Relaxed structures from a DFT study of the reaction La-O + H2O → La-OH + H-O of one molecule with one La-O bond in amorphous LaAlO3

They can include metastable forms, forms that only their symmetry keeps from distorting, and reference structures, such as a clean host or a free molecule. Many lattices were held, and may come from another functional. Learned potentials proposed many of the starting structures, and made any amorphous part.

A cell of the film after the gas was taken out (21 Al, 21 La and 63 O atoms), relaxed in r2SCAN+rVV10:
105
Lattice="11.4109 -0.0648 0.4733 -0.0711 11.2932 -0.0575 0.4808 -0.0543 11.5943" pbc="T T T"
La 0.913 8.646 0.451
O 6.084 9.248 0.847
O 9.397 2.651 0.94
La 4.702 11.209 0.885
Al 1.263 2.411 1.086
La 8.273 9.51 1.084
O 4.934 2.619 1.306
La 8.198 4.647 1.393
Al 0.525 5.577 1.521
Al 9.825 1.085 1.595
O 2.425 1.197 1.712
O 1.269 4.017 1.853
O 1.599 6.901 2.044
La 3.584 4.708 2.232
O 0.571 10.115 2.252
O 4.916 6.69 2.416
O 11.358 1.488 2.536
O 8.847 0.111 2.71
Al 1.257 0.399 2.751
Al 5.74 2.463 2.833
O 10.112 8.108 2.787
O 10.444 5.284 2.901
O 7.198 3.358 3.03
O 7.852 6.326 3.256
O 5.425 0.821 3.424
Al 9.527 6.638 3.529
Al 2.172 7.427 3.639
Al 5.064 7.95 3.657
O 3.436 8.645 3.809
O 6.248 9.323 3.756
O 4.702 3.48 3.886
Al 11.047 9.111 3.898
O 2.689 5.893 4.263
Al 9.093 0.075 4.444
O 1.709 0.309 4.428
O 0.823 8.298 4.402
Al 6.004 10.916 4.461
La 10.909 3.398 4.603
La 6.416 4.921 4.747
O 1.798 3.236 4.938
O 9.852 9.889 4.895
O 9.948 1.409 5.132
O 5.537 7.226 5.206
O 7.582 -0.018 5.326
La 3.669 1.862 5.261
O 9.662 6.806 5.293
O 8.697 4.117 5.494
La 7.737 8.441 5.529
Al 2.281 4.844 5.578
La 2.614 9.806 5.882
O 4.898 10.873 5.867
O 0.691 5.326 6.118
Al 8.922 5.588 6.362
O 5.812 3.021 6.528
O 3.585 4.726 6.751
O 7.377 6.258 6.761
La 11.63 0.785 6.897
O 2.566 0.825 6.979
O 2.422 7.829 7.047
O 0.411 9.884 7.008
La 8.055 2.111 7.089
La 11.241 7.58 7.054
O 10.57 2.881 7.234
O 6.653 9.19 7.43
Al 5.522 10.561 7.522
La 4.963 7.1 7.621
Al 4.806 3.86 7.692
Al 11.225 4.383 7.821
O 9.853 5.497 7.824
O 9.196 8.35 8.099
O 4.225 9.682 8.346
O 6.469 0.517 8.393
O 5.557 5.094 8.672
O 0.566 4.076 8.846
Al 2.051 7.947 8.752
Al 7.669 8.753 8.844
O 9.136 0.746 8.878
O 0.521 7.106 8.928
O 3.985 3.011 9.004
O 7.933 3.217 9.22
O 11.745 0.836 9.288
La 2.541 1.198 9.299
La 7.922 5.547 9.336
O 3.388 7.141 9.552
O 6.613 7.557 9.561
La 10.587 10.082 9.616
Al 7.63 0.293 9.733
O 1.871 9.469 9.717
La 2.516 4.843 9.911
Al 3.64 9.722 10.031
O 8.079 9.925 10.07
La 10.349 2.475 10.197
O 4.104 0.07 10.563
La 5.862 3.108 10.696
Al 10.961 6.607 10.829
O 9.718 5.418 10.906
O 1.632 2.622 10.988
O 6.938 0.939 11.197
O 10.542 8.239 11.418
O 6.952 5.084 11.511
O 0.836 6.115 11.475
O 4.082 4.992 11.571
La 5.387 7.163 11.62
O 3.762 9 11.65
O 10.385 -0.098 11.834
